Relaxed surfaces of Ti2AlN (P63/mmc)

Miller indices refer to the conventional cell with roughly a = 3.0 Å, c = 13.6 Å. A slab's termination, or an adsorbate's site, needn't be the most stable one. Unless it was free, the lattice is the bulk crystal's, which may come from another functional.

A (0001) slab with Al beyond the crystal's formula (Al3N2Ti4), relaxed in r2SCAN+rVV10:
9
Lattice="2.9704 0 0 -1.4852 2.5725 0 0 0 28.3011" pbc="T T F"
Al 1.485 0.857 7.359
Ti 0 1.715 9.579
N 0 0 10.759
Ti 1.485 0.857 11.92
Al 0 1.715 14.151
Ti 1.485 0.857 16.381
N 0 0 17.542
Ti 0 1.715 18.722
Al 1.485 0.857 20.942

A (0001) slab with NTi2 beyond the crystal's formula (Al2N3Ti6), relaxed in r2SCAN+rVV10:
11
Lattice="2.9704 0 0 -1.4852 2.5725 0 0 0 30.6317" pbc="T T F"
Ti 0 1.715 7.374
N 0 0 8.507
Ti 1.485 0.857 9.671
Al 0 1.715 11.916
Ti 1.485 0.857 14.145
N 0 0 15.316
Ti 0 1.715 16.486
Al 1.485 0.857 18.716
Ti 0 1.715 20.96
N 0 0 22.125
Ti 1.485 0.857 23.257
